Relaxed surfaces of C10H17 (P-1)

Miller indices refer to the conventional cell with roughly a = 7.8 Å, b = 7.7 Å, c = 8.8 Å, alpha = 69.7°, beta = 81.4°, gamma = 116.2°. A slab's termination, or an adsorbate's site, needn't be the most stable one. Unless it was free, the lattice is the bulk crystal's, which may come from another functional.

A (2-11) slab (60 C and 102 H atoms), relaxed in r2SCAN+rVV10:
162
Lattice="8.7321 0 0 -4.186 12.8537 0 0 0 22.2891" pbc="T T F"
H 6.929 2.982 6.424
H 2.671 10.848 6.446
H 0.483 12.174 6.435
H 2.478 0.632 6.465
H 0.314 1.882 6.5
H -1.555 8.269 6.522
H 4.868 9.545 6.461
H 6.791 5.648 6.612
H 6.873 0.481 6.703
H 4.679 1.813 6.685
H 2.49 3.131 6.713
H 0.265 4.389 6.673
H -3.871 12.032 6.742
H 4.75 7.008 6.848
H -1.694 10.753 6.77
H 2.671 8.297 6.942
H 0.566 9.525 6.912
C 6.33 4.852 7.197
C 7.105 3.584 7.329
C 2.777 1.109 7.408
C 0.594 2.395 7.429
C 4.276 6.194 7.395
C 5.13 10.009 7.421
C 2.943 11.317 7.4
C 0.765 12.644 7.385
C 4.296 1.162 7.481
C 2.112 2.476 7.507
C -0.115 3.743 7.474
C 2.18 7.489 7.483
C -1.372 8.751 7.489
C 4.459 11.374 7.521
C 2.284 12.687 7.491
C -2.089 10.094 7.552
C 5.076 5.031 7.653
C 0.129 8.922 7.714
C 2.977 6.326 7.756
C 0.906 7.66 7.882
H 2.396 0.459 8.206
H 0.223 1.758 8.243
H 6.706 2.985 8.155
H 4.608 4.229 8.224
H 4.731 9.345 8.199
H 2.538 10.663 8.183
H 0.363 11.996 8.172
H 2.498 5.511 8.298
H -1.781 8.076 8.252
H 6.76 0.307 8.439
H 4.597 1.638 8.424
H 0.117 4.258 8.414
H 0.416 6.852 8.426
H 2.404 2.953 8.452
H -1.841 10.584 8.503
H 4.732 11.843 8.476
H 0.243 9.528 8.627
H -0.431 5.554 10.115
H 6.111 6.845 10.102
H 3.916 8.093 10.144
H 1.812 9.165 10.112
H 6.177 1.615 10.219
H 3.908 2.915 10.197
H 1.745 4.233 10.163
H 3.87 10.597 10.326
H 1.704 11.867 10.294
H 3.829 0.367 10.447
H -0.403 2.869 10.447
H 6.086 4.119 10.402
H 1.77 6.727 10.447
H -0.428 8.046 10.395
H -2.638 9.337 10.351
H 1.737 1.654 10.498
H 3.931 5.419 10.451
C 1.216 11.06 10.843
C 1.244 0.846 11.04
C 1.987 9.793 11
C -0.846 12.402 10.976
C 4.202 3.398 11.139
C 2.018 4.701 11.119
C -0.164 6.016 11.075
C -2.346 7.319 11.054
C 4.202 8.602 11.075
C 5.718 8.684 11.15
C 3.499 9.952 11.132
C 6.421 2.13 11.157
C 5.718 3.48 11.215
C 3.534 4.763 11.235
C 1.352 6.066 11.214
C -0.83 7.381 11.17
C -0.056 11.236 11.249
C 7.933 2.29 11.289
C -2.152 12.534 11.313
C -0.028 1.022 11.446
H -0.583 5.355 11.843
H 5.989 6.663 11.838
H 1.591 9.213 11.842
H -0.549 10.428 11.791
H -2.641 11.715 11.842
H 3.826 2.745 11.938
H 1.616 4.036 11.894
H 3.833 7.963 11.887
H 8.216 0.215 11.995
H 6.05 1.485 11.964
H 6.004 3.989 12.145
H -0.557 7.849 12.126
H -2.72 9.167 12.092
H 3.743 10.467 12.07
H -0.625 2.917 12.177
H 3.809 5.237 12.187
H 1.619 6.528 12.174
H 0.945 2.554 13.662
H 5.187 0.239 13.813
H 3.029 1.498 13.786
H -1.216 9.129 13.837
H 0.771 5.23 13.863
H 1.071 7.824 13.875
H 5.322 10.444 13.865
H 3.16 11.775 13.85
H 2.969 4.006 14.038
H -1.31 6.571 13.991
H 0.964 10.324 14.046
H 0.825 0.086 14.117
H 7.382 1.419 14.106
H 5.189 2.737 14.09
H 5.312 7.853 14.065
H 3.213 9.097 14.134
H -1.208 11.623 14.084
C 0.282 4.422 14.407
C -1.789 5.756 14.533
C 1.059 3.16 14.575
C 4.843 7.051 14.636
C 3.277 1.988 14.737
C 5.461 0.708 14.768
C 2.56 3.331 14.8
C -0.993 4.593 14.806
C 1.303 8.339 14.815
C -0.924 9.606 14.782
C -3.109 10.92 14.808
C 3.45 12.249 14.798
C 6.977 0.765 14.889
C 4.79 2.073 14.868
C 5.644 5.888 14.894
C 0.594 9.687 14.86
C -1.589 10.973 14.882
C -3.764 12.292 14.904
C 2.815 8.498 14.961
C 3.59 7.23 15.093
H 7.249 3.785 15.347
H 0.622 2.557 15.377
H 5.17 5.074 15.441
H 5.059 0.05 15.548
H 2.882 1.329 15.519
H 0.923 7.693 15.616
H -1.302 8.951 15.576
H 5.241 10.269 15.604
H 3.047 11.601 15.586
H 3.129 6.434 15.677
H 7.249 1.234 15.843
H 5.051 2.537 15.828
H 2.743 3.813 15.768
H 0.873 10.2 15.789
H -1.29 11.45 15.824
H 2.991 9.1 15.865
H -3.481 12.762 15.855

A (111) slab (60 C and 102 H atoms), relaxed in r2SCAN+rVV10:
162
Lattice="9.414 0 0 1.9809 10.6657 0 0 0 24.0433" pbc="T T F"
H 8.429 7.164 6.475
H 4.419 0.843 6.598
H 5.824 2.97 6.593
H 7.201 5.081 6.576
H 3.69 7.17 6.617
H 5.041 9.351 6.597
H 2.3 4.925 6.747
H 9.899 6.455 7.103
H 6.46 8.454 7.09
H 1.752 8.568 7.097
H 7.827 10.623 7.098
H 7.229 2.092 7.165
H 8.597 4.228 7.206
H 5.097 6.274 7.155
H 3.065 10.624 7.209
H 3.754 4.111 7.294
H 2.447 1.986 7.361
C 8.979 6.968 7.408
C 4.971 0.496 7.482
C 6.343 2.642 7.503
C 7.702 4.787 7.508
C 4.232 6.845 7.516
C 5.594 9.003 7.48
C 2.88 4.673 7.644
C 10.423 8.99 7.775
C 0.36 0.392 7.899
C 1.715 2.439 8.029
C 9.315 8.277 8.043
C 5.437 1.703 8.288
C 6.78 3.867 8.297
C 8.116 6.043 8.263
C 4.714 8.063 8.293
C 6.075 10.206 8.281
C 10.686 10.313 8.267
C 0.62 1.727 8.355
C 3.341 5.939 8.355
C 2.054 3.786 8.573
H 5.895 4.428 8.628
H 7.222 6.586 8.593
H 3.228 0.081 8.678
H 4.565 2.256 8.66
H 2.468 6.508 8.698
H 3.848 8.618 8.675
H 8.568 8.704 8.712
H 1.142 4.306 8.885
H 7.976 0.076 8.953
H 9.298 2.169 9.025
H 5.967 1.354 9.184
H 7.288 3.543 9.214
H 8.658 5.769 9.175
H 5.266 7.728 9.182
H 6.627 9.849 9.161
H 3.884 5.653 9.266
H 2.642 3.659 9.496
H 2.84 1.746 10.506
H 3.547 10.416 10.646
H 10.212 6.146 10.718
H 2.154 8.302 10.681
H 7.544 1.827 10.767
H 8.881 3.974 10.75
H 8.133 10.292 10.819
H 5.57 3.203 11.078
H 4.314 1.072 11.152
H 2.22 5.278 11.249
H 6.875 5.285 11.158
H 3.564 7.419 11.227
H 4.943 9.54 11.236
H 8.94 0.93 11.327
H 0.88 3.095 11.284
C 3.394 1.59 11.445
H 8.242 7.329 11.35
H 9.563 9.447 11.379
C 1.34 5.818 11.616
C 2.687 7.975 11.583
C 4.063 10.108 11.565
C 8.066 1.497 11.676
C 4.823 3.638 11.741
C 9.42 3.648 11.65
C 8.684 10.006 11.723
C 6.142 5.72 11.838
C 3.721 2.922 12.033
C 7.494 7.771 12.01
C 5.073 4.973 12.206
C 2.531 0.686 12.32
C 6.392 7.055 12.302
C 9.875 4.874 12.427
C 1.795 7.045 12.393
C 3.148 9.196 12.368
C 7.152 0.585 12.478
C 8.527 2.718 12.46
C 7.821 9.103 12.598
H 1.652 1.246 12.665
H 2.973 3.364 12.693
H 2.275 9.763 12.716
H 6.272 1.153 12.807
H 7.651 3.274 12.816
H 8.995 5.415 12.794
H 10.334 7.598 12.759
H 4.34 5.407 12.885
H 6.901 9.621 12.892
H 5.644 7.49 12.966
H 3.082 0.401 13.225
H 1.002 4.547 13.325
H 2.333 6.719 13.293
H 3.67 8.866 13.276
H 7.668 0.277 13.397
H 9.061 2.391 13.362
H 8.375 8.947 13.537
H 8.572 7.034 14.547
H 7.331 5.04 14.777
H 3.927 7.15 14.829
H 4.587 0.844 14.882
H 5.949 2.965 14.861
H 2.556 4.924 14.868
H 5.248 9.339 14.86
H 1.916 8.524 15.018
H 3.238 10.616 15.09
H 10.072 6.387 15.158
H 2.647 1.989 15.331
H 8.747 4.185 15.345
H 7.366 2.075 15.368
H 3.993 4.106 15.45
H 5.319 6.265 15.415
H 6.65 8.437 15.383
H 7.987 10.612 15.365
C 9.16 6.907 15.47
C 7.873 4.754 15.689
C 4.435 6.826 15.747
C 10.594 8.966 15.689
C 0.529 0.38 15.777
C 5.139 0.487 15.763
C 6.5 2.63 15.75
C 3.099 4.65 15.781
C 5.778 8.99 15.755
C 1.899 2.416 16
C 9.5 8.254 16.014
C 10.854 10.301 16.144
C 0.791 1.702 16.268
C 8.335 6.02 16.399
C 6.983 3.848 16.527
C 3.513 5.906 16.536
C 4.872 8.051 16.54
C 5.621 1.69 16.564
C 2.235 3.725 16.635
C 6.244 10.196 16.561
H 7.46 6.582 16.749
H 8.768 8.707 16.682
H 8.15 0.069 16.834
H 2.618 6.465 16.838
H 3.388 0.07 16.945
H 9.463 2.124 16.946
H 1.316 4.238 16.941
H 6.117 4.419 16.888
H 3.985 8.601 16.878
H 4.755 2.239 16.954
H 8.914 5.768 17.296
H 6.174 1.342 17.447
H 7.524 3.523 17.426
H 6.795 9.85 17.445
H 4.013 5.611 17.467
H 5.39 7.722 17.45
H 2.786 3.529 17.568

A (1-20) slab (60 C and 102 H atoms), relaxed in r2SCAN+rVV10:
162
Lattice="8.8325 0 0 3.9462 12.9189 0 0 0 22.9303" pbc="T T F"
H 3.661 0.034 6.44
H 3.251 10.202 6.407
H 5.443 11.575 6.391
H 5.806 1.385 6.493
H 7.97 2.674 6.503
H 1.308 4.071 6.496
H 3.432 5.288 6.516
H 5.603 6.414 6.535
H 7.82 7.452 6.532
H 9.934 8.804 6.489
C 3.523 0.219 7.513
C 9.792 9.093 7.537
H 9.172 9.996 7.525
C 11.95 10.472 7.462
H 11.385 11.413 7.464
C 5.297 11.802 7.455
H 4.731 12.742 7.486
H 2.961 1.16 7.584
C 5.688 1.551 7.571
C 7.858 2.861 7.578
C 9.951 4.265 7.557
H 9.245 5.109 7.582
C 3.446 5.219 7.604
C 5.626 6.368 7.623
C 7.829 7.463 7.622
H 5.123 2.486 7.673
H 7.28 3.791 7.663
H 7.627 0.787 8.106
H 1.007 2.169 8.089
H 5.051 9.758 8.074
C 4.48 10.695 8.107
H 7.222 11.071 8.064
C 6.651 12.007 8.122
H 9.403 12.392 8.08
C 4.885 0.405 8.169
C 7.064 1.724 8.203
C 9.234 3.077 8.195
C 2.381 4.686 8.231
H 2.905 8.463 8.182
C 11.147 9.389 8.168
C 4.597 5.766 8.266
C 6.767 6.95 8.272
H 9.786 7.132 8.348
C 9.072 7.965 8.274
H 4.754 0.571 9.246
H 11.008 9.67 9.22
H 4.344 10.925 9.171
H 6.502 12.199 9.191
H 6.955 1.899 9.281
H 9.13 3.251 9.273
H 2.401 4.616 9.319
H 8.863 8.259 9.308
H 4.62 5.707 9.353
H 6.772 6.94 9.361
H 6.942 4.23 10.043
H 0.4 0.507 10.073
H 2.611 1.611 10.074
H 4.771 2.878 10.072
H 9.118 5.571 10.051
H 2.475 6.915 10.094
H 4.63 8.219 10.113
H 6.801 9.491 10.097
H 8.968 10.868 10.064
H 11.036 12.222 10.064
C 0.49 0.342 11.146
C 6.857 4.39 11.126
C 9.029 5.709 11.135
C 8.808 11.056 11.132
C 11.11 12.068 11.141
C 2.687 1.459 11.151
C 4.685 3.046 11.153
H 6.298 5.328 11.243
C 2.369 7.042 11.177
C 4.536 8.366 11.196
C 6.709 9.668 11.176
H 8.11 11.907 11.171
H 4.086 3.958 11.27
H 8.462 6.641 11.264
H 10.636 7.975 11.307
H 3.97 9.299 11.321
H 6.136 10.6 11.275
H 8.809 3.62 11.61
H 2.143 4.944 11.623
H 6.643 2.319 11.656
C 8.243 4.553 11.734
H 4.317 6.278 11.666
H 6.481 7.591 11.688
H 8.693 8.961 11.66
C 1.669 0.851 11.789
H 4.668 1.012 11.76
C 3.97 1.863 11.798
C 6.07 3.251 11.754
C 10.409 5.877 11.753
C 3.75 7.209 11.795
C 5.922 8.529 11.804
C 8.094 9.872 11.777
C 10.092 11.46 11.779
C 12.288 12.577 11.784
H 5.977 3.427 12.833
H 8.149 4.7 12.818
H 10.303 6.004 12.836
H 1.743 0.697 12.866
H 3.811 2.051 12.866
H 3.661 7.348 12.88
H 5.836 8.688 12.887
H 8.008 10.041 12.858
H 10.168 11.307 12.856
H 12.379 12.412 12.858
H 3.916 4.66 13.622
H 6.007 5.979 13.569
H 8.158 7.212 13.577
H 10.378 8.303 13.611
H 5.823 11.019 13.649
H 6.276 0.72 13.739
H 1.77 3.249 13.71
H 3.648 9.668 13.657
H 8.025 12.348 13.684
H 8.434 1.994 13.759
H 2.993 5.787 14.582
H 9.874 4.455 14.748
C 3.706 4.953 14.656
C 6.011 5.969 14.658
C 8.181 7.153 14.664
C 10.397 8.233 14.699
C 3.545 9.842 14.735
C 5.715 11.195 14.727
C 6.127 0.912 14.809
C 8.298 2.224 14.824
C 1.631 3.53 14.762
H 11.772 10.75 14.841
H 5.151 12.132 14.824
C 7.894 12.514 14.761
H 3.376 0.527 14.85
H 5.557 1.848 14.867
H 7.728 3.161 14.857
C 4.95 5.456 15.308
C 7.153 6.551 15.307
C 9.333 7.7 15.327
H 3.534 7.81 15.349
H 5.499 9.128 15.267
H 7.656 10.433 15.258
H 9.818 11.759 15.347
H 8.047 0.177 15.444
H 3.607 2.923 15.405
C 2.986 3.826 15.394
C 2.827 8.654 15.373
C 4.921 10.058 15.352
C 7.09 11.368 15.359
C 9.256 12.7 15.418
C 7.481 1.117 15.476
H 1.394 1.506 15.466
C 0.829 2.447 15.468
H 2.844 4.115 16.442
H 4.958 5.467 16.399
H 7.176 6.505 16.395
H 9.346 7.631 16.415
H 11.471 8.848 16.435
H 4.809 10.245 16.428
H 6.972 11.534 16.437
H 7.336 1.344 16.539
H 9.528 2.716 16.523
H 9.118 12.885 16.49
